Relaxed structures: Fm-3m ThGe(100) on Im-3m W(110)

3 cells of ThGe(100) on 8 of W(110), with [001] along [001]; the film is strained by +4.0% and −1.9% in the plane and +0.1% along its normal. The learned potential PET-MAD placed the film on the substrate, for up to three pairs of terminations. DFT then relaxed up to 6 Å on each side of the interface, with the rest of the substrate held and the rest of the film rigid, and the same atoms of each slab alone.

The interface (12 Ge, 12 Th and 48 W atoms), relaxed in r2SCAN+rVV10:
72
Lattice="-3.6475 -5.1584 0 5.4713 -7.7376 0 0 0 35.84" pbc="T T F"
W -0.911 -9.024 6.517
W 1.825 -9.024 6.517
W -1.823 -6.445 6.517
W 0.913 -6.445 6.517
W 3.648 -6.445 6.517
W -2.735 -3.866 6.517
W 0.001 -3.866 6.517
W -0.911 -1.287 6.517
W 0.913 -10.315 8.668
W 0.001 -7.736 8.668
W 2.737 -7.736 8.668
W -3.646 -5.157 8.668
W -0.911 -5.157 8.668
W 1.825 -5.157 8.668
W -1.823 -2.578 8.668
W 0.913 -2.578 8.668
W 1.824 -9.027 10.896
W -1.824 -6.448 10.896
W 0.912 -6.448 10.896
W 3.647 -6.448 10.896
W -2.736 -3.869 10.896
W 0 -3.869 10.896
W 2.736 -3.869 10.896
W -0.912 -1.29 10.896
W 0.908 -10.316 13.128
W 0 -7.736 13.133
W 2.735 -7.735 13.13
W -0.912 -5.16 13.13
W 1.823 -5.159 13.133
W -1.824 -2.579 13.126
W 0.915 -2.579 13.128
W 0 0.001 13.123
W 2.722 -11.62 15.344
W -0.899 -1.274 15.343
W 1.818 -9.023 15.362
W 3.663 -6.458 15.365
W -1.841 -6.436 15.365
W 0.911 -6.447 15.355
W 0.005 -3.872 15.362
W 2.735 -3.868 15.354
W 3.647 -10.315 17.401
W -0.026 -7.717 17.536
W 1.848 -5.175 17.535
W 0.934 -10.292 17.593
W 2.72 -7.764 17.591
W -0.898 -5.128 17.591
W 0.889 -2.6 17.592
W 5.47 -7.737 17.748
Ge 1.212 -8.598 19.753
Ge 0.606 -4.29 19.752
Th 3.652 -10.302 20.191
Th -1.269 -6.826 20.244
Th 3.086 -6.061 20.244
Ge 1.828 -12.88 20.294
Th 1.822 -12.883 23.201
Ge 3.646 -10.303 23.165
Th 1.206 -8.579 23.163
Ge -1.206 -6.88 23.234
Ge 3.026 -5.99 23.234
Th 0.612 -4.293 23.163
Ge 1.818 -12.884 26.197
Th 3.647 -10.302 26.192
Ge 1.21 -8.585 26.197
Th -1.217 -6.863 26.192
Th 3.039 -6.003 26.192
Ge 0.603 -4.287 26.197
Th 1.826 -12.887 29.128
Th 1.218 -8.588 29.128
Th 0.61 -4.289 29.128
Ge -1.21 -6.869 29.301
Ge 3.045 -6.009 29.301
Ge -1.818 -2.57 29.301

The strained slab of Fm-3m ThGe(100) alone (12 Ge and 12 Th atoms), relaxed in r2SCAN+rVV10:
24
Lattice="-3.6475 -5.1584 0 5.4713 -7.7376 0 0 0 22.4" pbc="T T F"
Ge 1.814 -12.874 6.631
Ge 1.206 -8.576 6.631
Ge 0.598 -4.277 6.631
Th 3.638 -10.295 6.765
Th -1.225 -6.856 6.765
Th 3.03 -5.996 6.765
Th 1.813 -12.874 9.679
Ge 3.636 -10.295 9.698
Th 1.205 -8.575 9.679
Ge -1.227 -6.856 9.698
Ge 3.029 -5.996 9.698
Th 0.597 -4.276 9.679
Th 3.637 -10.294 12.7
Ge 1.201 -8.578 12.705
Ge 5.456 -7.718 12.705
Th -1.227 -6.856 12.7
Th 3.029 -5.996 12.7
Ge 0.593 -4.279 12.705
Th 1.816 -12.879 15.636
Th 1.208 -8.581 15.636
Th 0.601 -4.282 15.636
Ge 3.643 -10.3 15.809
Ge -1.22 -6.861 15.809
Ge 3.035 -6.002 15.809
